Relaxed crystal structures

K3La5As6 (R3), relaxed in r2SCAN+rVV10:
{"group": "R3", "cell": {"a": 13.278, "c": 7.969}, "sites": [["La", "3a", 0, 0, 0.15], ["K", "9b", 0.8985, 0.2684, 0.6108], ["La", "3a", 0, 0, 0.6222], ["La", "9b", 0.3766, 0.252, 0.1254], ["As", "9b", 0.8206, 0.027, 0.4164], ["As", "9b", 0.1912, 0.4735, 0.5778]]}

KCdInAs2 (I-4m2), relaxed in r2SCAN+rVV10:
{"group": "I-4m2", "cell": {"a": 4.364, "c": 14.341}, "sites": [["K", "2a", 0, 0, 0], ["Cd", "2c", 0, 0.5, 0.25], ["In", "2d", 0, 0.5, 0.75], ["As", "4e", 0, 0, 0.3678]]}

KCr3As3 (P21/m), relaxed in r2SCAN+rVV10:
{"group": "P2_1/m", "cell": {"a": 8.935, "b": 4.243, "c": 9.05, "beta": 117.41}, "sites": [["K", "2e", 0.1886, 0.25, 0.3708], ["Cr", "2e", 0.3237, 0.25, 0.0494], ["Cr", "2e", 0.4735, 0.25, 0.8623], ["Cr", "2e", 0.7178, 0.25, 0.1686], ["As", "2e", 0.1441, 0.25, 0.7333], ["As", "2e", 0.5585, 0.25, 0.331], ["As", "2e", 0.7921, 0.25, 0.9273]]}

KCr3As3 (P21/m), no spin, relaxed in r2SCAN+rVV10:
{"group": "P2_1/m", "cell": {"a": 9.015, "b": 4.074, "c": 8.897, "beta": 118.73}, "sites": [["K", "2e", 0.1721, 0.25, 0.3486], ["Cr", "2e", 0.3515, 0.25, 0.0504], ["Cr", "2e", 0.4737, 0.25, 0.8639], ["Cr", "2e", 0.689, 0.25, 0.1597], ["As", "2e", 0.1585, 0.25, 0.7295], ["As", "2e", 0.5614, 0.25, 0.3427], ["As", "2e", 0.7778, 0.25, 0.9322]]}

K2HfCd3As4 (C222), relaxed in r2SCAN+rVV10:
{"group": "C222", "cell": {"a": 6.201, "b": 14.111, "c": 6.195}, "sites": [["K", "4k", 0.25, 0.25, 0.7384], ["Hf", "2a", 0, 0, 0], ["Cd", "2b", 0, 0.5, 0], ["Cd", "2c", 0.5, 0, 0.5], ["Cd", "2d", 0, 0, 0.5], ["As", "8l", 0.2365, 0.1134, 0.2357]]}

Pa2CdAs4 (I-42d), relaxed in r2SCAN+rVV10:
{"group": "I-42d", "cell": {"a": 8.433, "c": 8.855}, "sites": [["Cd", "4a", 0, 0, 0], ["Pa", "8d", 0.643, 0.25, 0.125], ["As", "16e", 0.0755, 0.8223, 0.3091]]}
